Relaxed surfaces of SiCu6Au3 (C2/m)

Miller indices refer to the conventional cell with roughly a = 8.1 Å, b = 8.1 Å, c = 8.4 Å, beta = 103.8°. A slab's termination, or an adsorbate's site, needn't be the most stable one. Unless it was free, the lattice is the bulk crystal's, which may come from another functional.

A (001) slab (6 Au, 12 Cu and 2 Si atoms), relaxed in RPBE:
20
Lattice="5.7192 0 0 0.0011 5.7192 0 0 0 21.0203" pbc="T T F"
Au 2.86 2.859 7.089
Au 2.861 0 7.17
Au 0 2.861 7.17
Cu 0 0 7.335
Cu 1.421 1.42 8.972
Cu 4.299 1.421 8.972
Cu 1.422 4.299 8.972
Cu 4.299 4.298 8.973
Si 0 0 10.51
Cu 2.86 0 10.51
Cu 0.001 2.86 10.51
Si 2.86 2.86 10.51
Cu 1.421 1.421 12.048
Cu 4.298 1.42 12.048
Cu 1.421 4.298 12.048
Cu 4.3 4.299 12.049
Cu 0 0 13.685
Au 2.858 0 13.85
Au 0.001 2.858 13.85
Au 2.861 2.86 13.932

A (001) slab with H added as an adsorbate (12 Au, 24 Cu, 1 H and 4 Si atoms), relaxed in RPBE with the first 24 atoms held:
41
Lattice="-5.7182 5.7192 0 -5.7203 -5.7192 0 0 0 21.0203" pbc="T T F"
Au -2.861 -2.86 5.839
Au -2.86 2.859 5.839
Au -5.72 -2.858 5.92
Au -8.577 0 5.92
Au -2.858 0 5.92
Au -5.719 2.861 5.92
Cu -5.72 0 6.085
Cu 0 0 6.085
Cu -4.3 -4.299 7.722
Cu -7.141 -1.421 7.723
Cu -4.298 -1.42 7.722
Cu -1.421 -1.421 7.723
Cu -7.139 1.421 7.722
Cu -4.299 1.42 7.722
Cu -1.42 1.421 7.722
Cu -4.297 4.299 7.722
Cu -5.72 -2.86 9.26
Si -2.86 -2.86 9.26
Cu -8.579 0 9.26
Si -5.719 0 9.26
Cu -2.86 0 9.26
Si 0 0 9.26
Cu -5.719 2.86 9.26
Si -2.859 2.86 9.26
Cu -10.015 -1.418 10.788
Cu -7.109 -1.389 10.816
Cu -4.298 -1.441 10.781
Cu -1.456 -1.409 10.81
Cu -10.015 1.419 10.788
Cu -7.109 1.389 10.816
Cu -4.298 1.441 10.781
Cu -1.456 1.409 10.81
Cu -0.059 0 12.426
Cu -5.702 0 12.532
Au -5.724 -2.908 12.6
Au -8.601 0.001 12.61
Au -5.723 2.908 12.601
Au -8.571 -2.826 12.691
Au -2.871 0.001 12.672
Au -8.57 2.827 12.691
H -4.38 0.001 13.576

A (001) slab with H added as an adsorbate (12 Au, 24 Cu, 1 H and 4 Si atoms), relaxed in RPBE with the first 24 atoms held:
41
Lattice="-5.7182 5.7192 0 -5.7203 -5.7192 0 0 0 21.0203" pbc="T T F"
Au -2.861 -2.86 5.839
Au -2.86 2.859 5.839
Au -5.72 -2.858 5.92
Au -8.577 0 5.92
Au -2.858 0 5.92
Au -5.719 2.861 5.92
Cu -5.72 0 6.085
Cu 0 0 6.085
Cu -4.3 -4.299 7.722
Cu -7.141 -1.421 7.723
Cu -4.298 -1.42 7.722
Cu -1.421 -1.421 7.723
Cu -7.139 1.421 7.722
Cu -4.299 1.42 7.722
Cu -1.42 1.421 7.722
Cu -4.297 4.299 7.722
Cu -5.72 -2.86 9.26
Si -2.86 -2.86 9.26
Cu -8.579 0 9.26
Si -5.719 0 9.26
Cu -2.86 0 9.26
Si 0 0 9.26
Cu -5.719 2.86 9.26
Si -2.859 2.86 9.26
Cu -7.132 -1.422 10.784
Cu -4.3 -1.426 10.783
Cu -9.988 1.445 10.804
Cu -7.169 1.444 10.804
Cu -4.279 1.404 10.8
Cu -1.44 1.404 10.799
Cu -7.138 4.293 10.784
Cu -4.306 4.297 10.784
Cu -11.416 0.008 12.415
Cu -5.742 0.008 12.415
Au -5.736 -2.879 12.593
Au -8.579 -0.009 12.603
Au -5.702 2.839 12.593
Au -8.579 -2.847 12.676
Au -2.86 0.016 12.663
Au -8.577 2.786 12.824
H -2.848 -1.421 13.723

A (001) slab with H added as an adsorbate (12 Au, 24 Cu, 1 H and 4 Si atoms), relaxed in RPBE with the first 24 atoms held:
41
Lattice="-5.7182 5.7192 0 -5.7203 -5.7192 0 0 0 21.0203" pbc="T T F"
Au -2.861 -2.86 5.839
Au -2.86 2.859 5.839
Au -5.72 -2.858 5.92
Au -8.577 0 5.92
Au -2.858 0 5.92
Au -5.719 2.861 5.92
Cu -5.72 0 6.085
Cu 0 0 6.085
Cu -4.3 -4.299 7.722
Cu -7.141 -1.421 7.723
Cu -4.298 -1.42 7.722
Cu -1.421 -1.421 7.723
Cu -7.139 1.421 7.722
Cu -4.299 1.42 7.722
Cu -1.42 1.421 7.722
Cu -4.297 4.299 7.722
Cu -5.72 -2.86 9.26
Si -2.86 -2.86 9.26
Cu -8.579 0 9.26
Si -5.719 0 9.26
Cu -2.86 0 9.26
Si 0 0 9.26
Cu -5.719 2.86 9.26
Si -2.859 2.86 9.26
Cu -4.273 1.446 10.737
Cu -4.305 -4.305 10.794
Cu -7.104 -1.384 10.808
Cu -4.291 -1.435 10.789
Cu -7.154 1.429 10.789
Cu -1.417 1.411 10.806
Cu -4.307 4.302 10.806
Cu -1.424 -1.424 10.858
Cu -5.726 -0.007 12.488
Cu -0.035 -0.035 12.455
Au -5.689 -2.874 12.612
Au -8.593 0.031 12.612
Au -2.905 0.05 12.638
Au -5.669 2.814 12.638
Au -8.505 -2.785 12.693
Au -2.84 -2.84 12.704
H -4.662 1.057 13.189

A (001) slab with O added as an adsorbate (12 Au, 24 Cu, 1 O and 4 Si atoms), relaxed in RPBE with the first 24 atoms held:
41
Lattice="-5.7182 5.7192 0 -5.7203 -5.7192 0 0 0 21.0203" pbc="T T F"
Au -2.861 -2.86 5.839
Au -2.86 2.859 5.839
Au -5.72 -2.858 5.92
Au -8.577 0 5.92
Au -2.858 0 5.92
Au -5.719 2.861 5.92
Cu -5.72 0 6.085
Cu 0 0 6.085
Cu -4.3 -4.299 7.722
Cu -7.141 -1.421 7.723
Cu -4.298 -1.42 7.722
Cu -1.421 -1.421 7.723
Cu -7.139 1.421 7.722
Cu -4.299 1.42 7.722
Cu -1.42 1.421 7.722
Cu -4.297 4.299 7.722
Cu -5.72 -2.86 9.26
Si -2.86 -2.86 9.26
Cu -8.579 0 9.26
Si -5.719 0 9.26
Cu -2.86 0 9.26
Si 0 0 9.26
Cu -5.719 2.86 9.26
Si -2.859 2.86 9.26
Cu -4.294 -4.287 10.777
Cu -7.108 -1.389 10.812
Cu -4.305 -1.407 10.807
Cu -1.46 -1.412 10.805
Cu -7.107 1.389 10.813
Cu -4.305 1.406 10.808
Cu -1.459 1.411 10.806
Cu -4.292 4.288 10.777
Cu -0.043 0.001 12.415
Au -5.717 -2.931 12.602
Au -8.657 0 12.61
Cu -5.844 0 12.602
Au -5.716 2.932 12.601
Au -8.566 -2.811 12.68
Au -2.767 0 12.706
Au -8.564 2.811 12.681
O -4.517 -0.021 13.838

A (001) slab with O added as an adsorbate (12 Au, 24 Cu, 1 O and 4 Si atoms), relaxed in RPBE with the first 24 atoms held:
41
Lattice="-5.7182 5.7192 0 -5.7203 -5.7192 0 0 0 21.0203" pbc="T T F"
Au -2.861 -2.86 5.839
Au -2.86 2.859 5.839
Au -5.72 -2.858 5.92
Au -8.577 0 5.92
Au -2.858 0 5.92
Au -5.719 2.861 5.92
Cu -5.72 0 6.085
Cu 0 0 6.085
Cu -4.3 -4.299 7.722
Cu -7.141 -1.421 7.723
Cu -4.298 -1.42 7.722
Cu -1.421 -1.421 7.723
Cu -7.139 1.421 7.722
Cu -4.299 1.42 7.722
Cu -1.42 1.421 7.722
Cu -4.297 4.299 7.722
Cu -5.72 -2.86 9.26
Si -2.86 -2.86 9.26
Cu -8.579 0 9.26
Si -5.719 0 9.26
Cu -2.86 0 9.26
Si 0 0 9.26
Cu -5.719 2.86 9.26
Si -2.859 2.86 9.26
Cu -7.134 -1.391 10.811
Cu -4.321 -1.398 10.801
Cu -9.997 1.412 10.781
Cu -7.147 1.428 10.76
Cu -4.328 1.414 10.811
Cu -1.429 1.429 10.772
Cu -7.131 4.278 10.781
Cu -4.273 4.273 10.859
Cu -5.659 5.66 12.425
Au -5.758 -2.954 12.606
Cu -5.584 -0.135 12.571
Au -2.764 0.038 12.606
Au -2.969 -2.752 12.68
Au -8.607 0.067 12.658
Au -5.786 2.889 12.658
Au -2.869 2.869 12.7
O -6.677 0.961 13.587
